Computed properties of Ta2CSb (P63/mmc)

This crystal was modelled from Hf2CSb (P63/mmc; itself a constructed crystal) by replacing Hf by Nb, then replacing Nb by Ta.

How was it computed?
The geometry is from r2SCAN (our DFT code, 500 eV cutoff) under symmetry constraints. Values from the hybrid HSE06 (our DFT code) and PBEsol (our DFT code) follow a separate relaxation.

Computing times, on virtual CPUs of a shared AMD EPYC server
Method | k-points | One run
r2SCAN (our DFT code) | 14×14×3 | 46 s on 1 CPU
r2SCAN (VASP) | 14×14×3 | not given
PBEsol (our DFT code) | 14×14×3 | 25 s on 1 CPU
r2SCAN+SOC (VASP) | 14×14×3 | not given
LAK (VASP) | 14×14×3 | not given
mBEEF (VASP) | 14×14×3 | not given
HSE06 (our DFT code) | 11×11×3 | 26 s on 6 CPUs
RPA@r2SCAN (VASP) | n/a | not given
One run is the wall time to compute the 8-atom cell from scratch, at fixed geometry with those k-points, plus any analysis of its bands, orbitals and charges, which differs between methods. The RPA's time for a cell covers about twenty starts of its program, on the primitive cell and several k-meshes, which count as one run.

The formation energy's elemental references include diamond-cubic C. HSE06 tends to make a metal's bands too wide and its moments too large, so a GGA is often nearer to measurement. The density of states is a broadened average over interpolated bands, and can be 20% or more from the value at the Fermi level itself.

Where are the atoms?
The crystal is hexagonal (P63/mmc). Its primitive cell in extended XYZ format, in Å:
8
Lattice="3.384 0 0 -1.692 2.9306 0 0 0 12.7315" pbc="T T T"
C 0 0 0
C 0 0 6.366
Sb 0 1.954 3.183
Sb 1.692 0.977 9.549
Ta 0 1.954 7.436
Ta 1.692 0.977 5.296
Ta 1.692 0.977 1.07
Ta 0 1.954 11.662

What does the calculation predict?
Property | Method and value
Formation energy (eV/atom) | r2SCAN gives −0.370, HSE06 gives −0.423, PBEsol gives −0.384
Volume per atom (Å³) | r2SCAN gives 15.78, HSE06 gives 15.62, PBEsol gives 15.44
Bulk modulus (GPa) | HSE06 gives 202, PBEsol gives 195
Density of states at E_F (states/eV per atom) | r2SCAN gives 0.43, HSE06 gives 0.35, PBEsol gives 0.51
Shear modulus (GPa) | HSE06 gives 103, PBEsol gives 87
Debye temperature from elasticity (K) | HSE06 gives 372, PBEsol gives 342

It has no band gap in r2SCAN, and the states at the Fermi level are mainly Ta d. It has none in HSE06 either. The machine-learned potential SevenNet-0 disagrees on the shear modulus, giving 41 GPa.

What is known of its stability?
At 0 K, r2SCAN finds no imaginary vibration at the zone centre. The RPA's numerical error is about 5 meV per atom in a crystal with a clear gap and 15 in one without, or at times three times that, so it doesn't resolve smaller differences. In RPA@r2SCAN (VASP), at the r2SCAN geometry, this crystal's formation energy from the elements is −0.418 eV/atom.